Relaxed structures from a DFT study of AlH(Me-amd) adsorbed on Al/Ir-terminated IrAl(110)

They can include metastable forms and reference structures, such as a clean host or a free molecule. Learned potentials proposed many of the starting structures, and made any amorphous part.

A slab (Al33C4H10Ir32N2), relaxed in rev-vdW-DF2 with the first 32 atoms held:
81
Lattice="10.4141 0 0 -3.4714 9.8185 0 0 0 25" pbc="T T F"
Ir 0.868 1.227 6
Al 3.471 1.227 6
Ir 6.075 1.227 6
Al 8.678 1.227 6
Al 0 3.682 6
Ir 2.603 3.682 6
Al 5.207 3.682 6
Ir 7.81 3.682 6
Ir -0.868 6.136 6
Al 1.736 6.136 6
Ir 4.339 6.136 6
Al 6.943 6.136 6
Al -1.736 8.591 6
Ir 0.868 8.591 6
Al 3.471 8.591 6
Ir 6.075 8.591 6
Al 0 0 8.126
Ir 2.603 0 8.126
Al 5.207 0 8.126
Ir 7.81 0 8.126
Ir -0.868 2.455 8.126
Al 1.736 2.455 8.126
Ir 4.339 2.455 8.126
Al 6.943 2.455 8.126
Al -1.736 4.909 8.126
Ir 0.868 4.909 8.126
Al 3.471 4.909 8.126
Ir 6.075 4.909 8.126
Ir -2.603 7.364 8.126
Al 0 7.364 8.126
Ir 2.603 7.364 8.126
Al 5.207 7.364 8.126
Ir 0.89 1.223 10.232
Ir 6.083 1.218 10.192
Ir 2.599 3.68 10.219
Al 5.226 3.693 10.238
Ir 7.834 3.663 10.197
Ir -0.858 6.131 10.2
Ir 4.336 6.142 10.193
Ir 0.827 8.62 10.225
Ir 6.074 8.587 10.195
Al 3.473 1.232 10.317
Al 8.675 1.211 10.26
Al 0.012 3.677 10.309
Al 1.737 6.143 10.267
Al 6.938 6.122 10.255
Al -1.739 8.595 10.297
Al 3.462 8.589 10.273
Ir -0.845 2.429 12.335
Ir 4.453 2.501 12.253
Ir 6.073 4.896 12.271
Ir 7.775 7.328 12.262
Ir 2.6 7.358 12.275
Ir 4.34 9.81 12.28
Ir 0.867 4.882 12.356
Ir -0.821 9.762 12.438
Al 6.921 9.814 12.427
Al 5.239 0.011 12.486
Al 3.475 4.932 12.481
Al 8.649 4.899 12.456
Al 0.009 7.296 12.454
Al 5.191 7.337 12.524
Al 1.891 2.445 12.603
Al 7.017 2.474 12.576
Al 0.111 3.48 14.368
N 2.177 0.079 14.549
N 1.837 2.408 14.642
H -2.032 7.931 14.799
H 2.687 4.31 15.025
H -0.29 8.141 15.09
C 1.812 1.133 15.229
C -1.277 8.602 15.246
H 3.801 2.944 15.319
C 2.76 3.287 15.423
H -0.351 3.879 15.852
H -1.452 8.689 16.324
H 2.481 3.323 16.488
C 1.325 1.055 16.659
H 0.53 0.301 16.75
H 0.905 2.021 16.959
H 2.126 0.785 17.364

A slab (Al33C4H10Ir32N2), relaxed in rev-vdW-DF2 with the first 32 atoms held:
81
Lattice="10.4141 0 0 -3.4714 9.8185 0 0 0 25" pbc="T T F"
Ir 0.868 1.227 6
Al 3.471 1.227 6
Ir 6.075 1.227 6
Al 8.678 1.227 6
Al 0 3.682 6
Ir 2.603 3.682 6
Al 5.207 3.682 6
Ir 7.81 3.682 6
Ir -0.868 6.136 6
Al 1.736 6.136 6
Ir 4.339 6.136 6
Al 6.943 6.136 6
Al -1.736 8.591 6
Ir 0.868 8.591 6
Al 3.471 8.591 6
Ir 6.075 8.591 6
Al 0 0 8.126
Ir 2.603 0 8.126
Al 5.207 0 8.126
Ir 7.81 0 8.126
Ir -0.868 2.455 8.126
Al 1.736 2.455 8.126
Ir 4.339 2.455 8.126
Al 6.943 2.455 8.126
Al -1.736 4.909 8.126
Ir 0.868 4.909 8.126
Al 3.471 4.909 8.126
Ir 6.075 4.909 8.126
Ir -2.603 7.364 8.126
Al 0 7.364 8.126
Ir 2.603 7.364 8.126
Al 5.207 7.364 8.126
Ir 0.878 1.213 10.204
Ir 6.035 1.259 10.227
Ir 2.647 3.655 10.227
Ir 7.806 3.685 10.198
Ir -0.867 6.138 10.199
Ir 4.343 6.133 10.198
Ir 0.85 8.596 10.204
Ir 6.076 8.592 10.199
Al 3.463 1.216 10.297
Al 8.676 1.229 10.266
Al 0.001 3.685 10.278
Al 5.221 3.702 10.293
Al 1.738 6.135 10.266
Al 6.948 6.144 10.269
Al -1.747 8.575 10.269
Al 3.474 8.593 10.278
Ir 7.832 0.018 12.279
Ir 9.526 2.448 12.279
Ir 0.877 4.936 12.278
Ir 6.103 4.949 12.286
Ir 2.604 7.342 12.279
Ir -2.603 7.365 12.286
Ir 2.608 0.007 12.357
Al 1.667 2.486 12.409
Al 1.787 9.764 12.409
Ir 4.356 2.479 12.477
Al 6.96 2.466 12.504
Al -1.711 4.912 12.525
Al 3.476 4.929 12.505
Al 5.202 7.388 12.525
Al 0.013 0.008 12.551
Al 0.003 7.379 12.551
H 4.555 2.752 14.083
Al 3.369 1.084 14.387
H 0.8 2.892 15.584
H 2.457 9.075 15.62
N 4.284 0.479 15.965
N 2.491 1.749 15.966
C 1.358 2.508 16.449
C 1.905 9.499 16.47
C 3.379 1.103 16.731
H 0.663 1.89 17.044
H 6.089 0.28 17.065
H 1.667 3.375 17.058
H 1.554 8.658 17.094
C 3.376 1.053 18.225
H 3.243 0.014 18.563
H 4.344 1.398 18.616
H 2.576 1.669 18.65

A slab (Al33C4H10Ir32N2), relaxed in rev-vdW-DF2 with the first 32 atoms held:
81
Lattice="10.4141 0 0 -3.4714 9.8185 0 0 0 25" pbc="T T F"
Ir 0.868 1.227 6
Al 3.471 1.227 6
Ir 6.075 1.227 6
Al 8.678 1.227 6
Al 0 3.682 6
Ir 2.603 3.682 6
Al 5.207 3.682 6
Ir 7.81 3.682 6
Ir -0.868 6.136 6
Al 1.736 6.136 6
Ir 4.339 6.136 6
Al 6.943 6.136 6
Al -1.736 8.591 6
Ir 0.868 8.591 6
Al 3.471 8.591 6
Ir 6.075 8.591 6
Al 0 0 8.126
Ir 2.603 0 8.126
Al 5.207 0 8.126
Ir 7.81 0 8.126
Ir -0.868 2.455 8.126
Al 1.736 2.455 8.126
Ir 4.339 2.455 8.126
Al 6.943 2.455 8.126
Al -1.736 4.909 8.126
Ir 0.868 4.909 8.126
Al 3.471 4.909 8.126
Ir 6.075 4.909 8.126
Ir -2.603 7.364 8.126
Al 0 7.364 8.126
Ir 2.603 7.364 8.126
Al 5.207 7.364 8.126
Ir 0.866 1.226 10.191
Al 3.474 1.245 10.248
Ir 6.078 1.225 10.191
Ir 2.587 3.694 10.184
Al 5.191 3.674 10.248
Ir 7.807 3.69 10.214
Ir -0.869 6.138 10.248
Ir 4.341 6.138 10.191
Ir 0.859 8.592 10.214
Ir 6.104 8.571 10.193
Al 8.678 1.216 10.258
Al -0.013 3.674 10.278
Al 6.955 6.14 10.31
Al 1.739 6.151 10.278
Al -1.735 8.579 10.309
Al 3.483 8.595 10.257
Ir 2.615 0.079 12.253
Ir 9.524 2.422 12.265
Ir 4.332 2.46 12.265
Ir 0.876 4.903 12.308
Ir 6.005 4.872 12.253
Ir 2.629 7.396 12.265
Ir 4.347 9.813 12.267
Ir 7.778 7.389 12.4
Al 0.001 0.002 12.481
Al 5.231 0.03 12.5
Al 6.923 2.423 12.501
Al 1.732 2.499 12.526
Al 3.428 4.898 12.526
Al 5.207 7.363 12.482
Al 8.638 4.855 12.619
Al 0.04 7.42 12.616
C -1.87 6.852 14.392
N -1.76 5.343 14.52
N -0.409 7.244 14.517
Al 0.196 5.384 14.667
H 6.681 4.746 15.095
H -0.49 9.304 15.094
H 7.976 3.562 15.373
C 7.735 4.636 15.416
H 6.632 7.125 15.373
C -0.04 8.344 15.413
H 1.053 8.468 15.367
H -2.755 8.57 15.368
C 7.667 7.478 15.464
H 0.857 4.916 16.044
H 7.831 4.968 16.462
H -2.379 7.22 16.475
H -0.32 8.144 16.459

A slab (Al33C4H10Ir32N2), relaxed in rev-vdW-DF2 with the first 32 atoms held:
81
Lattice="10.4141 0 0 -3.4714 9.8185 0 0 0 25" pbc="T T F"
Ir 0.868 1.227 6
Al 3.471 1.227 6
Ir 6.075 1.227 6
Al 8.678 1.227 6
Al 0 3.682 6
Ir 2.603 3.682 6
Al 5.207 3.682 6
Ir 7.81 3.682 6
Ir -0.868 6.136 6
Al 1.736 6.136 6
Ir 4.339 6.136 6
Al 6.943 6.136 6
Al -1.736 8.591 6
Ir 0.868 8.591 6
Al 3.471 8.591 6
Ir 6.075 8.591 6
Al 0 0 8.126
Ir 2.603 0 8.126
Al 5.207 0 8.126
Ir 7.81 0 8.126
Ir -0.868 2.455 8.126
Al 1.736 2.455 8.126
Ir 4.339 2.455 8.126
Al 6.943 2.455 8.126
Al -1.736 4.909 8.126
Ir 0.868 4.909 8.126
Al 3.471 4.909 8.126
Ir 6.075 4.909 8.126
Ir -2.603 7.364 8.126
Al 0 7.364 8.126
Ir 2.603 7.364 8.126
Al 5.207 7.364 8.126
Ir 0.881 1.21 10.188
Al 8.684 1.23 10.248
Ir 2.646 3.652 10.233
Ir 7.81 3.692 10.19
Ir -0.866 6.132 10.201
Ir 4.345 6.134 10.19
Ir 0.849 8.606 10.212
Ir 6.075 8.585 10.189
Al 3.486 1.229 10.33
Ir 6.029 1.255 10.254
Al 0.005 3.68 10.274
Al 5.213 3.69 10.316
Al 1.732 6.138 10.254
Al 6.944 6.138 10.255
Al -1.75 8.566 10.254
Al 3.46 8.598 10.281
Ir 7.846 0.026 12.256
Ir 9.532 2.442 12.269
Ir 0.897 4.912 12.273
Ir 6.113 4.966 12.289
Ir 2.59 7.341 12.263
Ir 7.798 7.343 12.269
Ir -0.899 9.799 12.326
Al 1.663 2.434 12.402
Al 6.98 2.488 12.395
Al 3.503 4.95 12.43
Ir 4.365 2.45 12.514
Al -1.695 4.907 12.527
Al 0.002 7.369 12.517
Al 5.193 7.395 12.514
Al -3.462 9.814 12.535
Al 1.787 9.716 12.723
N 5.085 0.438 14.614
Al 3.08 0.467 14.65
C 5.091 1.907 14.555
N 3.757 2.357 14.622
H 7.163 2.259 15.09
H 6.14 3.714 15.122
H 2.353 3.813 15.171
H 4.039 4.399 15.205
C 6.158 2.637 15.332
C 3.389 3.532 15.41
H 3.493 9.786 15.525
H 2.257 8.516 15.562
C 2.415 9.601 15.66
H 2.498 0.119 16.098
H 5.995 2.479 16.414
H 3.45 3.281 16.483
H 5.579 0.092 16.673

A slab (Al33C4H10Ir32N2), relaxed in rev-vdW-DF2 with the first 32 atoms held:
81
Lattice="10.4141 0 0 -3.4714 9.8185 0 0 0 25" pbc="T T F"
Ir 0.868 1.227 6
Al 3.471 1.227 6
Ir 6.075 1.227 6
Al 8.678 1.227 6
Al 0 3.682 6
Ir 2.603 3.682 6
Al 5.207 3.682 6
Ir 7.81 3.682 6
Ir -0.868 6.136 6
Al 1.736 6.136 6
Ir 4.339 6.136 6
Al 6.943 6.136 6
Al -1.736 8.591 6
Ir 0.868 8.591 6
Al 3.471 8.591 6
Ir 6.075 8.591 6
Al 0 0 8.126
Ir 2.603 0 8.126
Al 5.207 0 8.126
Ir 7.81 0 8.126
Ir -0.868 2.455 8.126
Al 1.736 2.455 8.126
Ir 4.339 2.455 8.126
Al 6.943 2.455 8.126
Al -1.736 4.909 8.126
Ir 0.868 4.909 8.126
Al 3.471 4.909 8.126
Ir 6.075 4.909 8.126
Ir -2.603 7.364 8.126
Al 0 7.364 8.126
Ir 2.603 7.364 8.126
Al 5.207 7.364 8.126
Ir 0.851 1.245 10.199
Ir 6.104 1.205 10.22
Ir 2.604 3.682 10.2
Ir 7.833 3.672 10.201
Ir -0.87 6.138 10.199
Ir 4.333 6.139 10.191
Ir 0.87 8.587 10.19
Ir 6.042 8.613 10.218
Al 3.469 1.229 10.264
Al 8.674 1.223 10.319
Al 0.01 3.698 10.282
Al 5.208 3.682 10.281
Al 1.732 6.133 10.265
Al 6.943 6.133 10.264
Al -1.738 8.592 10.279
Al 3.464 8.582 10.317
Ir 2.613 0.016 12.271
Ir 4.33 2.437 12.28
Ir 0.876 4.929 12.284
Ir 6.077 4.931 12.276
Ir 2.563 7.316 12.294
Ir 7.787 7.352 12.278
Al 0.054 0.005 12.436
Ir 7.802 0.001 12.438
Ir 9.535 2.449 12.373
Al 6.922 2.517 12.435
Al 5.179 7.339 12.441
Al 1.709 9.786 12.444
Al 1.72 2.459 12.528
Al -1.732 4.906 12.537
Al 3.481 4.886 12.533
Al -0.034 7.37 12.53
N 7.886 0.22 14.733
Al 9.172 1.777 14.691
H 5.94 0.943 15.051
H 2.608 8.992 15.226
N 10.027 0.082 15.327
C 5.421 9.244 15.29
C 6.588 0.133 15.419
H 1.69 0.146 15.516
H 4.255 7.445 15.457
H -2.445 8.32 15.474
H 6.025 7.211 15.575
C 5.189 7.877 15.84
C -2.622 9.341 15.848
H 8.947 2.667 16.003
H 6.717 0.267 16.508
H 5.136 7.922 16.941
H -2.646 9.326 16.951

A slab (Al33C4H10Ir32N2), relaxed in rev-vdW-DF2 with the first 32 atoms held:
81
Lattice="10.4141 0 0 -3.4714 9.8185 0 0 0 25" pbc="T T F"
Ir 0.868 1.227 6
Al 3.471 1.227 6
Ir 6.075 1.227 6
Al 8.678 1.227 6
Al 0 3.682 6
Ir 2.603 3.682 6
Al 5.207 3.682 6
Ir 7.81 3.682 6
Ir -0.868 6.136 6
Al 1.736 6.136 6
Ir 4.339 6.136 6
Al 6.943 6.136 6
Al -1.736 8.591 6
Ir 0.868 8.591 6
Al 3.471 8.591 6
Ir 6.075 8.591 6
Al 0 0 8.126
Ir 2.603 0 8.126
Al 5.207 0 8.126
Ir 7.81 0 8.126
Ir -0.868 2.455 8.126
Al 1.736 2.455 8.126
Ir 4.339 2.455 8.126
Al 6.943 2.455 8.126
Al -1.736 4.909 8.126
Ir 0.868 4.909 8.126
Al 3.471 4.909 8.126
Ir 6.075 4.909 8.126
Ir -2.603 7.364 8.126
Al 0 7.364 8.126
Ir 2.603 7.364 8.126
Al 5.207 7.364 8.126
Ir 0.869 1.228 10.199
Ir 6.079 1.224 10.198
Ir 2.586 3.687 10.204
Ir 7.812 3.683 10.199
Ir -0.857 6.122 10.205
Ir 4.299 6.168 10.227
Ir 0.911 8.564 10.227
Ir 6.071 8.594 10.198
Al 3.474 1.226 10.266
Al 8.684 1.235 10.269
Al -0.012 3.665 10.269
Al 5.21 3.684 10.278
Al 1.727 6.125 10.297
Al 6.941 6.139 10.266
Al -1.735 8.594 10.279
Al 3.486 8.611 10.292
Ir 2.613 0.026 12.279
Ir 7.839 0.04 12.285
Ir 4.34 2.433 12.279
Ir -0.867 2.455 12.286
Ir 6.097 4.927 12.278
Ir 7.791 7.357 12.28
Ir 0.873 4.916 12.357
Al 3.524 4.855 12.408
Al -0.068 7.394 12.41
Al 0.025 0.003 12.525
Al 5.212 0.02 12.504
Al 6.937 2.479 12.525
Ir 2.621 7.388 12.475
Al 5.225 7.375 12.505
Al 1.739 2.47 12.551
Al -1.722 4.917 12.551
H 2.813 7.666 14.081
Al 1.64 5.986 14.388
H 4.232 4.187 15.599
H -0.925 7.783 15.606
N 2.58 5.397 15.957
N 0.784 6.662 15.973
C 3.692 4.619 16.453
C -0.325 7.45 16.464
C 1.695 6.039 16.731
H 4.408 5.235 17.026
H 0.012 8.352 17.004
H 3.362 3.784 17.097
H -0.988 6.87 17.129
C 1.742 6.041 18.224
H 1.69 5.009 18.603
H 2.699 6.463 18.568
H 0.92 6.622 18.656

A slab (Al33C4H10Ir32N2), relaxed in rev-vdW-DF2 with the first 32 atoms held:
81
Lattice="10.4141 0 0 -3.4714 9.8185 0 0 0 25" pbc="T T F"
Ir 0.868 1.227 6
Al 3.471 1.227 6
Ir 6.075 1.227 6
Al 8.678 1.227 6
Al 0 3.682 6
Ir 2.603 3.682 6
Al 5.207 3.682 6
Ir 7.81 3.682 6
Ir -0.868 6.136 6
Al 1.736 6.136 6
Ir 4.339 6.136 6
Al 6.943 6.136 6
Al -1.736 8.591 6
Ir 0.868 8.591 6
Al 3.471 8.591 6
Ir 6.075 8.591 6
Al 0 0 8.126
Ir 2.603 0 8.126
Al 5.207 0 8.126
Ir 7.81 0 8.126
Ir -0.868 2.455 8.126
Al 1.736 2.455 8.126
Ir 4.339 2.455 8.126
Al 6.943 2.455 8.126
Al -1.736 4.909 8.126
Ir 0.868 4.909 8.126
Al 3.471 4.909 8.126
Ir 6.075 4.909 8.126
Ir -2.603 7.364 8.126
Al 0 7.364 8.126
Ir 2.603 7.364 8.126
Al 5.207 7.364 8.126
Ir 0.869 1.229 10.2
Ir 6.079 1.224 10.198
Ir 2.586 3.687 10.205
Ir 7.812 3.683 10.199
Ir -0.857 6.122 10.205
Ir 4.3 6.168 10.227
Ir 0.911 8.564 10.227
Ir 6.071 8.594 10.198
Al 3.474 1.226 10.266
Al 8.684 1.235 10.269
Al -0.011 3.666 10.27
Al 5.21 3.684 10.278
Al 1.727 6.125 10.298
Al 6.941 6.139 10.266
Al -1.735 8.595 10.278
Al 3.486 8.612 10.292
Ir 2.614 0.026 12.278
Ir 7.84 0.041 12.285
Ir 4.34 2.433 12.28
Ir -0.867 2.455 12.287
Ir 6.098 4.927 12.278
Ir 7.791 7.357 12.279
Ir 0.873 4.917 12.36
Al 3.524 4.856 12.41
Al -0.068 7.395 12.409
Al 0.025 0.003 12.525
Al 5.212 0.02 12.503
Al 6.937 2.479 12.525
Ir 2.624 7.389 12.473
Al 5.225 7.375 12.504
Al 1.739 2.47 12.551
Al -1.722 4.918 12.552
H 2.811 7.674 14.077
Al 1.633 5.993 14.389
H 4.157 4.126 15.599
H -0.87 7.901 15.619
N 2.586 5.434 15.967
N 0.812 6.73 15.964
C 3.719 4.673 16.445
C -0.236 7.591 16.461
C 1.74 6.138 16.727
H 4.509 5.321 16.864
H 0.166 8.507 16.931
H 3.43 3.93 17.209
H -0.881 7.079 17.197
C 1.804 6.274 18.214
H 1.956 7.33 18.485
H 2.617 5.677 18.642
H 0.85 5.959 18.663
